Relaxed structures from a DFT study of N on C's site at the Si core of the basal 30° Shockley partial in SiC (P63mc)

They can include metastable forms and reference structures, such as a clean host or a free molecule. Learned potentials proposed many of the starting structures, and made any amorphous part.

The defect in the dipole's cell (C447NSi448, charge +2, net moment 1 μB), relaxed in r2SCAN:
896
Lattice="19.1785 -20.1684 -0.681 18.2296 20.1684 0.7312 0 0 12.3107" pbc="T T T"
C 20.712 -0.312 0.021
Si 11.869 0.265 0.048
Si 17.146 0.312 0.036
Si 20.815 -2.201 0.14
C 15.398 -0.33 0.09
C 17.268 -17.958 0.185
Si 20.836 -17.332 0.192
C 20.886 -15.442 0.247
C 20.897 -5.353 0.246
Si 19.103 -4.73 0.232
C 19.054 -2.834 0.163
C 24.435 -2.799 0.193
Si 15.492 -2.219 0.196
Si 26.202 -2.139 0.2
C 15.551 -15.435 0.282
Si 19.115 -14.808 0.257
C 19.14 -12.913 0.289
C 24.501 -12.926 0.313
Si 15.586 -12.286 0.324
Si 20.926 -12.29 0.291
C 15.592 -10.404 0.325
C 20.932 -10.398 0.303
Si 17.369 -9.771 0.302
Si 22.713 -9.764 0.324
C 17.362 -7.879 0.286
C 22.706 -7.861 0.319
Si 15.582 -7.26 0.3
Si 20.917 -7.246 0.286
C 15.563 -5.376 0.273
Si 13.781 -4.755 0.313
Si 24.47 -4.7 0.282
C 13.743 -2.862 0.277
Si 10.25 -2.317 0.338
C 13.804 -12.906 0.364
C 10.257 -10.392 0.428
C 26.288 -10.402 0.384
Si 12.037 -9.772 0.376
Si 28.071 -9.772 0.45
C 12.033 -7.893 0.357
Si 10.253 -7.284 0.418
Si 26.284 -7.217 0.393
C 10.249 -5.414 0.422
C 26.282 -5.294 0.362
C 28.067 -7.853 0.475
Si 8.479 -4.784 0.496
Si 29.897 -4.707 0.538
C 8.486 -2.906 0.535
C 31.671 -5.346 0.591
C 29.938 -2.786 0.596
Si 4.998 -2.221 0.649
Si 8.666 0.248 0.591
C 3.218 -2.844 0.663
Si 31.762 -2.199 0.68
C 5.071 -0.327 0.747
C 31.862 -0.301 0.837
Si 3.324 0.313 0.774
Si 35.422 0.322 0.828
Si 30.153 0.354 0.873
C 3.424 2.203 0.871
Si 7.05 2.787 0.937
C 8.847 2.115 0.989
C 30.195 2.226 1.032
Si 33.746 2.85 0.954
C 7.09 4.686 0.995
Si 5.304 5.338 0.963
Si 7.112 7.858 1.04
Si 28.482 2.979 1.142
Si 10.698 5.296 1.122
Si 32.021 5.378 1.067
C 10.69 7.213 1.123
C 28.49 4.823 1.165
Si 26.708 5.425 1.244
C 26.708 7.296 1.235
Si 12.473 7.851 1.205
Si 28.486 7.908 1.174
C 12.464 9.755 1.215
Si 24.926 10.401 1.229
C 24.928 12.28 1.224
Si 12.473 12.919 1.244
C 25.004 2.251 1.326
C 12.498 4.684 1.259
C 23.185 4.752 1.328
Si 16.077 5.35 1.329
Si 21.402 5.375 1.347
C 16.053 7.247 1.284
C 21.385 7.264 1.312
Si 17.828 7.877 1.305
Si 23.153 7.899 1.287
C 17.818 9.766 1.292
C 23.15 9.776 1.267
Si 14.249 10.388 1.26
Si 19.596 10.4 1.293
C 14.252 12.293 1.279
C 19.603 12.293 1.299
Si 17.828 12.914 1.306
Si 23.158 12.91 1.27
C 17.851 14.805 1.336
C 23.173 14.792 1.3
Si 16.083 15.436 1.333
Si 21.41 15.431 1.335
C 14.342 2.19 1.425
C 19.71 2.215 1.435
Si 12.524 2.786 1.355
Si 17.917 2.838 1.432
Si 23.22 2.869 1.381
C 17.867 4.726 1.361
C 16.129 17.334 1.392
Si 17.924 17.963 1.411
C 23.352 -0.299 1.545
Si 19.808 0.322 1.544
Si 25.068 0.358 1.451
C 17.997 19.859 1.489
C 18.064 -0.322 1.582
Si 14.453 0.299 1.603
C 19.929 -17.959 1.716
Si 18.17 -17.327 1.734
C 16.396 -2.846 1.735
C 21.733 -2.823 1.701
Si 18.15 -2.21 1.69
Si 23.498 -2.187 1.697
C 12.664 -0.351 1.696
C 18.214 -15.44 1.79
Si 16.45 -14.802 1.821
Si 21.793 -14.815 1.795
C 21.818 -12.916 1.827
Si 18.253 -12.289 1.833
C 18.259 -10.402 1.84
Si 20.038 -9.768 1.839
C 14.694 -7.881 1.848
C 20.03 -7.872 1.826
Si 18.247 -7.253 1.818
C 18.226 -5.365 1.783
C 23.583 -5.334 1.823
Si 16.44 -4.739 1.795
Si 21.779 -4.721 1.779
C 27.215 -2.7 1.825
Si 12.828 -2.234 1.809
C 16.47 -12.913 1.853
Si 12.924 -12.272 1.914
Si 23.607 -12.295 1.85
C 12.927 -10.399 1.907
C 23.609 -10.396 1.869
Si 14.703 -9.77 1.867
Si 25.393 -9.763 1.914
C 25.388 -7.847 1.921
Si 12.913 -7.265 1.884
Si 23.596 -7.234 1.863
C 12.894 -5.38 1.868
Si 11.113 -4.757 1.944
Si 27.192 -4.665 1.906
Si 9.364 -9.772 1.976
C 9.362 -7.899 1.963
Si 7.589 -7.275 2.023
Si 28.966 -7.232 2.031
C 7.597 -5.4 2.045
C 28.976 -5.313 2.046
C 11.067 -2.832 1.951
Si 5.838 -4.749 2.104
Si 7.665 -2.258 2.117
Si 29.047 -2.202 2.128
Si 32.585 -4.727 2.153
C 5.875 -2.856 2.162
C 32.631 -2.825 2.217
Si 2.348 -2.209 2.212
C 7.825 -0.367 2.195
Si 34.438 -2.204 2.258
C 2.416 -0.314 2.29
Si 0.667 0.319 2.311
Si 6.025 0.287 2.276
Si 27.642 0.546 2.338
N 29.283 -0.277 2.439
C 34.517 -0.307 2.356
Si 32.775 0.336 2.387
C 6.124 2.175 2.443
Si 4.344 2.82 2.428
C 32.847 2.219 2.489
C 4.394 4.713 2.486
Si 9.781 2.727 2.619
Si 31.107 2.869 2.559
C 9.791 4.646 2.625
C 31.124 4.747 2.612
Si 8.001 5.309 2.558
C 8.008 7.222 2.584
C 27.636 2.348 2.711
Si 29.372 5.423 2.694
C 29.376 7.293 2.705
Si 9.793 7.847 2.652
C 9.787 9.757 2.678
Si 11.57 10.39 2.744
Si 25.853 2.918 2.833
C 25.834 4.784 2.803
Si 13.395 5.329 2.8
Si 24.053 5.398 2.849
C 13.376 7.232 2.76
C 24.045 7.279 2.824
Si 15.154 7.866 2.811
Si 20.493 7.886 2.848
Si 25.816 7.907 2.78
C 15.144 9.761 2.806
C 20.486 9.771 2.83
C 25.816 9.776 2.76
Si 16.926 10.394 2.828
Si 22.261 10.404 2.811
C 11.569 12.303 2.769
C 16.931 12.292 2.841
C 22.267 12.291 2.811
Si 15.154 12.913 2.828
Si 20.495 12.915 2.838
C 11.608 2.136 2.897
C 22.362 2.229 2.94
C 15.192 4.714 2.869
C 20.53 4.735 2.898
Si 18.744 5.362 2.893
C 18.722 7.255 2.852
C 15.177 14.808 2.857
C 20.516 14.802 2.868
Si 18.75 15.435 2.885
C 18.792 17.33 2.941
C 26.093 -0.25 3.022
C 17.04 2.206 2.979
Si 15.239 2.824 2.952
Si 20.575 2.849 2.959
C 15.406 -0.334 3.135
C 20.711 -0.312 3.105
Si 17.151 0.311 3.094
Si 22.451 0.338 3.062
C 19.054 -2.833 3.244
Si 20.815 -2.201 3.22
C 17.269 -17.957 3.263
Si 20.837 -17.332 3.268
C 20.887 -15.442 3.324
Si 19.115 -14.808 3.334
C 15.564 -5.376 3.348
C 20.897 -5.353 3.325
Si 19.103 -4.73 3.311
C 13.744 -2.867 3.334
C 24.454 -2.787 3.267
Si 15.492 -2.222 3.261
Si 26.233 -2.131 3.297
Si 11.792 0.255 3.297
C 15.552 -15.435 3.359
C 13.805 -12.905 3.441
C 19.14 -12.914 3.367
C 24.499 -12.923 3.391
Si 15.587 -12.286 3.4
Si 20.926 -12.29 3.368
C 15.592 -10.404 3.4
C 20.932 -10.398 3.38
Si 17.369 -9.771 3.379
Si 22.713 -9.765 3.402
C 12.033 -7.893 3.434
C 17.362 -7.879 3.362
C 22.706 -7.862 3.397
Si 15.582 -7.26 3.377
Si 20.917 -7.246 3.364
C 26.284 -5.296 3.435
Si 13.783 -4.757 3.385
Si 24.477 -4.696 3.358
C 10.256 -10.391 3.506
C 26.288 -10.402 3.462
Si 12.037 -9.772 3.452
Si 28.071 -9.772 3.527
Si 10.253 -7.285 3.486
Si 26.285 -7.218 3.468
C 10.248 -5.416 3.492
C 28.067 -7.853 3.552
Si 8.476 -4.789 3.585
Si 29.893 -4.706 3.616
C 8.474 -2.917 3.646
Si 10.229 -2.316 3.598
C 31.669 -5.343 3.669
C 3.218 -2.844 3.735
C 29.928 -2.779 3.673
Si 5 -2.221 3.718
Si 31.757 -2.195 3.76
C 5.08 -0.326 3.79
Si 3.328 0.312 3.831
Si 8.594 0.263 3.841
C 31.846 -0.296 3.903
Si 35.425 0.323 3.908
C 3.426 2.202 3.946
Si 30.133 0.367 3.993
Si 7.036 2.803 4.022
Si 33.748 2.851 4.033
Si 5.3 5.343 4.042
C 8.812 2.139 4.085
C 30.206 2.233 4.096
C 7.082 4.696 4.074
Si 32.023 5.379 4.144
Si 7.111 7.858 4.118
C 10.218 -0.506 4.161
Si 28.487 2.939 4.226
C 28.486 4.798 4.247
Si 10.7 5.296 4.196
C 10.691 7.213 4.199
C 12.504 4.689 4.33
Si 26.71 5.419 4.323
C 26.71 7.292 4.312
Si 12.473 7.851 4.283
Si 28.486 7.91 4.252
C 12.465 9.755 4.292
C 23.15 9.776 4.344
Si 14.249 10.389 4.338
Si 24.926 10.402 4.306
C 24.929 12.282 4.3
Si 12.472 12.92 4.323
Si 23.158 12.91 4.345
C 25.006 2.263 4.401
Si 12.537 2.796 4.426
C 17.866 4.725 4.439
C 23.185 4.753 4.405
Si 16.075 5.349 4.407
Si 21.402 5.376 4.424
C 16.052 7.246 4.362
C 21.385 7.265 4.389
Si 17.827 7.876 4.383
Si 23.153 7.899 4.364
C 17.818 9.766 4.37
Si 19.596 10.399 4.37
C 14.251 12.294 4.357
C 19.603 12.293 4.377
Si 17.828 12.914 4.384
C 17.851 14.805 4.414
C 23.173 14.792 4.373
Si 16.083 15.436 4.412
Si 21.41 15.432 4.41
Si 25.123 0.384 4.518
C 14.359 2.192 4.497
C 19.707 2.215 4.513
Si 17.914 2.836 4.509
Si 23.22 2.871 4.455
C 16.13 17.333 4.471
Si 17.925 17.963 4.49
C 23.388 -0.291 4.609
Si 19.798 0.321 4.623
C 17.999 19.858 4.569
C 18.046 -0.32 4.661
Si 14.537 0.298 4.665
C 19.932 -17.96 4.794
Si 18.171 -17.328 4.812
C 16.385 -2.842 4.813
C 21.741 -2.819 4.776
Si 18.143 -2.209 4.768
Si 23.508 -2.181 4.771
C 12.848 -0.366 4.753
C 18.215 -15.44 4.868
Si 16.45 -14.803 4.899
Si 21.79 -14.811 4.874
C 16.469 -12.912 4.931
C 21.817 -12.913 4.905
Si 18.253 -12.289 4.911
Si 23.606 -12.295 4.928
C 18.259 -10.402 4.918
C 23.61 -10.396 4.947
Si 14.708 -9.776 4.945
Si 20.038 -9.768 4.917
C 14.705 -7.894 4.925
C 20.029 -7.871 4.904
Si 18.245 -7.253 4.896
Si 23.597 -7.234 4.939
C 12.928 -5.419 4.945
C 18.223 -5.364 4.861
C 23.585 -5.334 4.897
Si 16.435 -4.737 4.873
Si 21.783 -4.719 4.855
C 27.196 -2.733 4.906
Si 12.874 -2.261 4.883
Si 12.925 -12.272 4.991
C 12.928 -10.398 4.984
Si 25.393 -9.763 4.991
C 9.365 -7.891 5.041
C 25.389 -7.846 4.997
Si 12.93 -7.285 4.962
Si 11.154 -4.837 5.019
Si 27.186 -4.67 4.985
C 11.168 -3.008 5.021
Si 9.365 -9.768 5.054
Si 7.588 -7.276 5.102
Si 28.966 -7.231 5.108
C 7.589 -5.405 5.125
C 28.974 -5.315 5.123
Si 5.828 -4.755 5.183
Si 32.584 -4.727 5.231
C 5.842 -2.869 5.242
Si 7.602 -2.251 5.198
Si 29.014 -2.171 5.211
C 32.63 -2.825 5.293
Si 2.355 -2.209 5.29
Si 34.436 -2.204 5.335
C 7.614 -0.357 5.295
C 2.435 -0.313 5.367
C 34.516 -0.307 5.429
Si 0.675 0.318 5.389
Si 5.928 0.303 5.367
C 29.155 -0.268 5.454
Si 32.774 0.335 5.46
C 6.1 2.189 5.524
Si 4.334 2.832 5.508
C 32.848 2.22 5.565
Si 31.109 2.871 5.636
C 4.387 4.721 5.564
Si 8.003 5.309 5.635
Si 9.8 2.74 5.687
C 9.797 4.654 5.702
C 31.125 4.749 5.687
C 8.008 7.223 5.662
Si 9.793 7.847 5.73
C 27.596 2.361 5.786
Si 29.373 5.424 5.765
C 13.374 7.23 5.839
C 29.376 7.293 5.78
C 9.787 9.756 5.756
C 25.816 9.779 5.837
Si 11.57 10.389 5.822
C 11.569 12.302 5.847
C 10.244 -0.515 5.899
Si 25.828 2.937 5.914
C 15.191 4.713 5.95
C 25.824 4.795 5.883
Si 13.393 5.325 5.881
Si 24.047 5.405 5.928
C 18.722 7.256 5.929
C 24.043 7.283 5.902
Si 15.154 7.865 5.889
Si 20.493 7.887 5.925
Si 25.816 7.908 5.856
C 15.143 9.76 5.883
C 20.486 9.771 5.908
Si 16.925 10.393 5.906
Si 22.262 10.404 5.888
C 16.931 12.292 5.918
C 22.268 12.292 5.889
Si 15.154 12.913 5.906
Si 20.496 12.916 5.916
C 15.177 14.808 5.935
C 20.517 14.803 5.946
Si 27.608 0.555 6.001
C 11.639 2.155 5.957
C 22.363 2.23 6.015
Si 15.235 2.823 6.033
Si 20.575 2.849 6.035
C 20.53 4.736 5.974
Si 18.744 5.362 5.97
Si 18.751 15.436 5.962
C 18.796 17.331 6.019
C 25.993 -0.279 6.108
Si 22.459 0.338 6.128
C 17.037 2.206 6.061
C 15.398 -0.33 6.245
C 20.716 -0.312 6.174
Si 11.869 0.265 6.203
Si 17.146 0.312 6.191
C 17.267 -17.958 6.341
Si 20.836 -17.332 6.348
C 19.056 -2.833 6.318
C 24.44 -2.797 6.349
Si 20.818 -2.201 6.294
C 15.551 -15.435 6.437
C 20.886 -15.442 6.402
Si 19.115 -14.808 6.413
C 19.14 -12.913 6.445
Si 20.926 -12.29 6.446
C 17.362 -7.879 6.441
Si 20.917 -7.246 6.441
C 15.563 -5.376 6.429
C 20.898 -5.353 6.4
Si 19.104 -4.729 6.387
Si 24.472 -4.702 6.438
C 13.743 -2.863 6.432
Si 15.491 -2.219 6.351
Si 26.215 -2.16 6.376
C 13.804 -12.906 6.519
C 24.501 -12.926 6.469
Si 15.586 -12.286 6.479
C 15.592 -10.404 6.481
C 20.932 -10.398 6.458
C 26.288 -10.402 6.539
Si 12.037 -9.773 6.532
Si 17.369 -9.771 6.458
Si 22.713 -9.764 6.479
C 12.033 -7.893 6.513
C 22.706 -7.861 6.474
Si 15.582 -7.26 6.455
Si 26.284 -7.22 6.548
C 26.281 -5.302 6.516
Si 13.781 -4.755 6.468
Si 10.25 -2.317 6.493
C 10.257 -10.392 6.583
Si 28.071 -9.772 6.605
C 28.067 -7.853 6.629
Si 10.253 -7.284 6.574
C 10.249 -5.414 6.577
C 31.671 -5.347 6.746
Si 8.479 -4.784 6.651
Si 29.895 -4.707 6.693
C 8.486 -2.906 6.69
C 29.932 -2.797 6.745
Si 8.666 0.248 6.747
C 3.218 -2.844 6.819
Si 4.998 -2.221 6.804
Si 31.752 -2.197 6.835
C 5.071 -0.327 6.902
Si 3.324 0.313 6.93
C 31.864 -0.298 6.976
Si 35.42 0.322 6.985
Si 30.147 0.364 7.043
C 3.423 2.203 7.026
C 8.847 2.115 7.144
Si 7.05 2.787 7.092
Si 33.745 2.849 7.112
Si 5.304 5.338 7.118
C 30.204 2.244 7.173
C 7.09 4.686 7.15
Si 32.021 5.378 7.223
Si 7.112 7.858 7.195
Si 28.492 2.974 7.303
C 28.485 4.818 7.321
Si 10.698 5.296 7.277
C 10.69 7.213 7.279
Si 28.486 7.909 7.329
C 12.498 4.684 7.414
Si 26.706 5.427 7.401
C 16.053 7.247 7.439
C 26.708 7.296 7.39
Si 12.473 7.851 7.361
Si 23.152 7.9 7.442
C 12.464 9.755 7.37
C 17.818 9.766 7.447
C 23.15 9.777 7.422
Si 14.249 10.388 7.416
Si 19.596 10.4 7.448
Si 24.925 10.402 7.384
C 14.252 12.292 7.435
C 24.928 12.28 7.379
Si 12.473 12.919 7.4
Si 23.158 12.91 7.425
C 24.995 2.258 7.482
Si 12.524 2.786 7.51
Si 23.212 2.873 7.536
C 17.867 4.726 7.516
C 23.182 4.754 7.483
Si 16.076 5.35 7.484
Si 21.4 5.377 7.502
C 21.384 7.265 7.467
Si 17.827 7.877 7.461
C 19.603 12.293 7.454
Si 17.828 12.914 7.462
C 17.851 14.805 7.491
C 23.173 14.792 7.455
Si 16.082 15.436 7.489
Si 21.41 15.431 7.49
C 16.128 17.334 7.548
Si 25.065 0.372 7.62
C 14.342 2.19 7.58
C 19.709 2.216 7.589
Si 17.916 2.838 7.586
Si 17.923 17.963 7.567
C 17.996 19.859 7.644
C 18.063 -0.322 7.735
C 23.353 -0.298 7.697
Si 19.807 0.321 7.697
Si 18.15 -2.21 7.845
Si 14.452 0.299 7.758
C 19.928 -17.959 7.872
Si 18.169 -17.327 7.89
C 18.213 -15.44 7.946
C 18.226 -5.365 7.938
Si 16.44 -4.739 7.95
Si 21.78 -4.72 7.934
C 16.396 -2.846 7.89
C 21.734 -2.822 7.856
Si 23.499 -2.187 7.853
C 12.664 -0.351 7.851
Si 16.449 -14.803 7.977
Si 21.793 -14.815 7.951
C 16.47 -12.914 8.009
C 21.818 -12.916 7.983
Si 18.253 -12.289 7.989
Si 23.606 -12.295 8.005
C 18.259 -10.402 7.995
C 23.609 -10.396 8.024
Si 14.702 -9.77 8.022
Si 20.038 -9.768 7.994
C 14.694 -7.882 8.003
C 20.031 -7.872 7.981
Si 12.913 -7.265 8.039
Si 18.247 -7.253 7.973
Si 23.596 -7.234 8.018
C 12.894 -5.38 8.023
C 23.583 -5.334 7.978
C 27.2 -2.731 7.981
Si 12.828 -2.233 7.964
Si 12.924 -12.273 8.069
C 12.927 -10.4 8.062
Si 9.364 -9.772 8.131
Si 25.393 -9.764 8.069
C 9.362 -7.899 8.118
C 25.388 -7.848 8.076
Si 11.113 -4.757 8.1
Si 27.188 -4.671 8.062
C 11.067 -2.832 8.107
Si 7.589 -7.274 8.178
Si 28.967 -7.231 8.186
C 7.597 -5.401 8.2
C 28.975 -5.317 8.202
Si 5.838 -4.749 8.26
Si 32.583 -4.726 8.309
C 5.875 -2.856 8.318
Si 7.665 -2.258 8.272
Si 29.033 -2.181 8.282
C 32.627 -2.824 8.372
Si 2.348 -2.208 8.368
Si 34.432 -2.203 8.413
C 7.825 -0.367 8.35
C 2.415 -0.313 8.445
Si 6.025 0.287 8.431
C 34.512 -0.307 8.511
Si 0.665 0.319 8.467
Si 32.763 0.333 8.544
C 29.221 -0.288 8.556
Si 27.604 0.551 8.647
C 6.124 2.175 8.599
C 32.843 2.218 8.644
Si 4.344 2.82 8.583
C 4.394 4.713 8.641
Si 31.101 2.87 8.717
Si 8.001 5.309 8.714
C 8.008 7.223 8.739
Si 9.781 2.727 8.775
C 9.791 4.646 8.78
C 31.123 4.749 8.767
Si 9.793 7.848 8.807
C 9.787 9.757 8.834
C 27.606 2.358 8.857
Si 29.37 5.422 8.85
C 13.376 7.232 8.915
C 29.375 7.292 8.859
Si 25.815 7.908 8.935
C 25.815 9.777 8.915
Si 11.57 10.389 8.899
C 11.569 12.302 8.924
Si 25.832 2.932 8.992
C 15.192 4.714 9.024
C 25.825 4.793 8.959
Si 13.395 5.329 8.955
Si 18.743 5.362 9.048
Si 24.047 5.404 9.006
C 18.721 7.256 9.007
C 24.043 7.283 8.979
Si 15.154 7.865 8.966
Si 20.492 7.887 9.003
C 15.144 9.76 8.961
C 20.486 9.771 8.986
Si 16.926 10.394 8.984
Si 22.261 10.404 8.966
C 16.931 12.292 8.996
C 22.267 12.291 8.967
Si 15.153 12.913 8.983
Si 20.495 12.915 8.994
C 15.176 14.809 9.013
C 20.515 14.802 9.024
Si 18.75 15.435 9.04
C 11.608 2.136 9.053
C 17.04 2.206 9.135
C 22.357 2.23 9.094
Si 15.239 2.824 9.108
Si 20.572 2.85 9.114
C 20.528 4.736 9.053
C 18.792 17.33 9.096
C 26.048 -0.254 9.181
Si 17.15 0.311 9.248
Si 22.442 0.338 9.215
C 15.406 -0.334 9.29
C 20.703 -0.312 9.256
C 17.266 -17.958 9.419
Si 20.837 -17.332 9.423
C 19.052 -2.834 9.398
C 24.447 -2.79 9.426
Si 15.492 -2.222 9.416
Si 20.813 -2.201 9.374
C 15.55 -15.436 9.515
C 20.887 -15.442 9.479
Si 19.115 -14.808 9.49
C 19.14 -12.914 9.522
C 24.499 -12.923 9.546
Si 20.926 -12.29 9.523
C 20.932 -10.398 9.536
Si 17.369 -9.772 9.535
C 17.362 -7.88 9.517
Si 15.582 -7.261 9.532
Si 20.917 -7.246 9.519
C 15.564 -5.376 9.503
C 20.897 -5.354 9.48
Si 13.783 -4.757 9.541
Si 19.103 -4.73 9.466
Si 24.475 -4.697 9.515
C 13.744 -2.867 9.489
Si 26.228 -2.141 9.45
Si 11.792 0.255 9.452
C 13.804 -12.907 9.597
Si 15.586 -12.287 9.556
C 15.591 -10.405 9.555
C 26.288 -10.402 9.618
Si 12.037 -9.773 9.608
Si 22.713 -9.765 9.557
C 12.033 -7.893 9.59
C 22.706 -7.862 9.552
Si 10.253 -7.285 9.642
Si 26.284 -7.219 9.625
C 10.248 -5.416 9.648
C 26.282 -5.301 9.594
C 10.256 -10.391 9.661
Si 28.071 -9.771 9.683
C 28.067 -7.853 9.708
Si 8.476 -4.789 9.74
C 31.67 -5.347 9.824
Si 29.894 -4.705 9.773
C 8.474 -2.917 9.801
C 29.929 -2.795 9.834
Si 10.229 -2.316 9.754
C 3.218 -2.844 9.89
Si 5 -2.221 9.873
Si 31.747 -2.193 9.916
C 5.08 -0.326 9.946
Si 3.328 0.312 9.987
Si 8.594 0.263 9.996
C 31.841 -0.294 10.067
Si 35.42 0.322 10.063
Si 30.103 0.366 10.144
C 3.426 2.202 10.101
C 8.812 2.139 10.241
Si 7.036 2.803 10.177
Si 33.744 2.848 10.188
C 7.082 4.696 10.23
Si 5.3 5.343 10.197
C 10.218 -0.506 10.316
C 30.198 2.241 10.257
Si 32.02 5.376 10.301
Si 7.111 7.858 10.273
Si 28.475 2.937 10.392
C 28.481 4.799 10.399
Si 10.7 5.296 10.351
C 10.691 7.213 10.355
Si 12.473 7.851 10.438
Si 28.485 7.91 10.407
C 12.465 9.755 10.448
C 12.504 4.689 10.485
Si 26.707 5.422 10.479
C 16.052 7.246 10.517
C 21.384 7.266 10.545
C 26.709 7.295 10.467
Si 17.827 7.876 10.539
Si 23.151 7.901 10.52
C 17.818 9.766 10.525
C 23.15 9.777 10.5
Si 14.249 10.388 10.493
Si 19.596 10.4 10.526
Si 24.926 10.403 10.461
C 14.252 12.292 10.512
C 19.603 12.293 10.532
C 24.929 12.282 10.456
Si 12.473 12.919 10.478
Si 17.828 12.914 10.54
Si 23.158 12.91 10.501
C 23.173 14.793 10.528
C 24.996 2.263 10.556
Si 12.537 2.796 10.582
Si 23.215 2.872 10.611
C 17.866 4.725 10.595
C 23.182 4.755 10.56
Si 16.075 5.349 10.563
Si 21.4 5.377 10.579
C 17.851 14.805 10.57
Si 16.083 15.436 10.567
Si 21.41 15.432 10.566
C 16.128 17.334 10.625
Si 17.923 17.963 10.645
Si 25.093 0.378 10.682
C 14.359 2.192 10.652
C 19.706 2.215 10.669
Si 17.914 2.836 10.665
C 17.996 19.859 10.725
C 18.045 -0.32 10.816
C 23.362 -0.291 10.758
Si 14.538 0.298 10.82
Si 19.797 0.32 10.777
C 19.932 -17.96 10.949
C 21.735 -2.821 10.931
Si 18.143 -2.21 10.923
Si 23.5 -2.179 10.926
C 12.849 -0.366 10.908
Si 18.171 -17.328 10.967
C 18.214 -15.44 11.023
Si 21.79 -14.811 11.029
C 18.223 -5.364 11.016
Si 16.435 -4.738 11.028
Si 21.781 -4.72 11.011
C 16.385 -2.843 10.969
Si 12.874 -2.26 11.038
Si 16.449 -14.803 11.054
C 16.469 -12.913 11.087
C 21.817 -12.913 11.061
Si 12.924 -12.272 11.146
Si 18.253 -12.289 11.066
Si 23.606 -12.295 11.084
C 12.928 -10.398 11.14
C 18.259 -10.402 11.073
C 23.61 -10.395 11.103
Si 14.707 -9.776 11.1
Si 20.038 -9.768 11.072
Si 25.393 -9.763 11.147
C 14.705 -7.894 11.081
C 20.029 -7.872 11.059
Si 12.93 -7.285 11.117
Si 18.245 -7.253 11.051
Si 23.596 -7.234 11.095
C 12.928 -5.419 11.101
C 23.583 -5.335 11.053
Si 27.187 -4.666 11.139
C 27.196 -2.731 11.059
Si 9.365 -9.768 11.209
C 9.365 -7.891 11.196
C 25.388 -7.846 11.155
Si 11.154 -4.837 11.174
C 11.168 -3.008 11.176
Si 7.588 -7.276 11.257
Si 28.966 -7.23 11.264
C 7.589 -5.405 11.281
C 28.974 -5.315 11.281
Si 5.828 -4.755 11.338
Si 32.585 -4.727 11.384
C 5.842 -2.869 11.397
C 32.631 -2.826 11.447
Si 7.602 -2.251 11.354
Si 2.355 -2.209 11.445
Si 29.016 -2.159 11.363
C 7.614 -0.357 11.45
Si 34.435 -2.204 11.489
C 2.434 -0.313 11.522
Si 0.675 0.318 11.543
Si 5.928 0.303 11.522
C 34.513 -0.308 11.588
Si 32.767 0.333 11.613
C 29.16 -0.266 11.661
C 6.1 2.189 11.679
C 32.843 2.217 11.723
Si 4.334 2.832 11.663
C 4.387 4.721 11.719
Si 9.8 2.74 11.842
Si 31.101 2.865 11.79
C 31.121 4.745 11.847
Si 8.003 5.309 11.791
C 8.008 7.223 11.817
C 27.591 2.366 11.939
C 9.797 4.654 11.857
Si 29.371 5.424 11.919
C 29.376 7.293 11.933
Si 9.793 7.847 11.885
C 9.787 9.756 11.912
C 25.822 4.797 12.038
Si 13.393 5.325 12.036
C 13.374 7.23 11.994
Si 15.154 7.865 12.044
Si 25.816 7.909 12.012
C 15.143 9.76 12.039
C 25.816 9.779 11.993
Si 11.57 10.39 11.977
Si 22.262 10.405 12.044
C 11.569 12.302 12.002
C 22.268 12.292 12.044
C 10.245 -0.515 12.055
C 11.639 2.155 12.112
Si 25.833 2.935 12.064
C 15.191 4.713 12.105
C 20.53 4.736 12.131
Si 18.744 5.362 12.126
Si 24.047 5.405 12.083
C 18.722 7.256 12.084
C 24.042 7.284 12.057
Si 20.493 7.886 12.081
C 20.486 9.771 12.064
Si 16.925 10.393 12.062
C 16.931 12.291 12.074
Si 15.154 12.913 12.061
Si 20.496 12.916 12.071
C 15.177 14.808 12.09
C 20.517 14.803 12.101
Si 18.751 15.436 12.117
C 25.954 -0.28 12.223
C 17.038 2.206 12.217
C 22.363 2.229 12.172
Si 15.235 2.823 12.189
Si 20.575 2.849 12.192
C 18.796 17.331 12.174
Si 22.453 0.337 12.283
Si 27.593 0.551 12.292
